Relaxed point defects in Cd4Te2SeS (I-42m)

Each is one defect in a periodic cell, named by the atoms that it adds and removes. Nearby atoms may have rearranged, and its site needn't be the most stable one. Unless it was free, the lattice is the bulk crystal's, which may come from another functional.

One interstitial F atom (Cd48FS12Se12Te24, charge -1), relaxed in r2SCAN+rVV10:
97
Lattice="-9.3936 -9.3936 -6.211 9.3936 -9.3936 -6.211 6.2624 -6.2624 12.4219" pbc="T T T"
Cd -1.616 -17.162 -11.039
Te -0.014 -15.653 -9.322
Cd 1.494 -17.282 -7.623
Cd -1.504 -14.027 -7.604
Cd 4.877 -14.185 -7.527
Se -3.122 -15.651 -6.215
Se 3.022 -15.645 -6.218
S -6.25 -12.504 -6.214
S -0.008 -12.485 -6.204
S 6.264 -12.437 -6.217
Se -9.378 -9.387 -6.203
Cd 4.88 -17.096 -4.915
Cd 7.65 -14.196 -4.919
Cd -4.778 -7.82 -4.872
Cd 1.571 -20.259 -4.798
Cd -1.502 -17.271 -4.823
Cd -4.739 -14.038 -4.819
Cd 1.493 -14.021 -4.8
Cd -1.492 -10.955 -4.774
Cd 4.735 -10.979 -4.81
Cd 1.487 -7.797 -4.778
Te -3.14 -6.263 -3.288
Te 3.222 -18.703 -3.183
Te 9.311 -12.609 -3.176
Te -0.004 -15.66 -3.096
Te -3.121 -12.521 -3.123
Te 3.126 -12.508 -3.101
Te -6.275 -9.403 -3.119
Te 6.274 -9.381 -3.106
Te 3.153 -6.259 -3.133
Te -0.077 -9.304 -3.036
Te 6.27 -15.652 -2.937
Cd 4.64 -20.355 -1.443
Cd 1.66 -17.192 -1.447
Cd -1.608 -14.125 -1.405
Cd 4.628 -14.101 -1.354
Cd -4.657 -10.925 -1.414
Cd 1.587 -10.865 -1.44
Cd 7.899 -10.948 -1.445
Cd 4.657 -7.869 -1.408
Cd 1.651 -4.638 -1.422
Cd 7.903 -17.203 -1.339
Cd -1.749 -7.707 -1.308
S 3.142 -21.903 -0.034
Se 0.023 -18.773 -0.019
Se 6.273 -18.821 0.03
S 3.116 -15.66 0.018
S 9.429 -15.666 0.032
S -3.121 -15.642 0.007
Se 0.022 -12.519 -0.013
Se 6.278 -12.501 0.021
Se 12.498 -12.527 -0.028
S -3.134 -9.463 -0.008
S 3.153 -9.404 -0.007
S 9.383 -9.421 -0.012
F -3.127 -6.251 -0.008
Se 0.118 -6.258 -0.009
Cd 1.628 -20.395 1.38
Cd 7.91 -20.392 1.45
Cd -1.6 -17.178 1.393
Cd 4.671 -17.168 1.394
Cd 10.912 -17.208 1.449
Cd -4.667 -14.117 1.38
Cd 1.607 -14.132 1.407
Cd 7.894 -14.132 1.398
Cd -1.603 -10.921 1.393
Cd 4.665 -10.905 1.413
Cd 1.65 -7.885 1.409
Cd 1.575 -1.654 1.434
Te 3.144 -18.788 3.092
Te -0.004 -15.651 3.108
Te 6.292 -15.661 3.102
Te 12.532 -15.64 3.1
Te -3.14 -12.521 3.093
Te 3.142 -12.526 3.108
Te 9.425 -12.505 3.081
Te 0.003 -9.389 3.101
Te 6.274 -9.376 3.11
Te 3.141 -6.243 3.11
Te 9.472 -18.857 3.17
Cd 1.529 -17.274 4.79
Cd 7.826 -17.297 4.788
Cd -1.539 -14.035 4.796
Cd 4.766 -14.048 4.803
Cd 10.999 -14.042 4.807
Cd 1.524 -11.002 4.806
Cd 7.816 -11 4.786
Cd 4.753 -7.754 4.803
Cd 1.476 -4.73 4.778
Se 3.144 -15.672 6.179
Se 9.375 -15.633 6.214
S -0.022 -12.515 6.186
S 6.302 -12.52 6.178
Se 3.134 -9.363 6.185
Cd 4.771 -10.984 7.548
Te 6.268 -9.394 9.304
Cd 4.666 -7.851 11.012
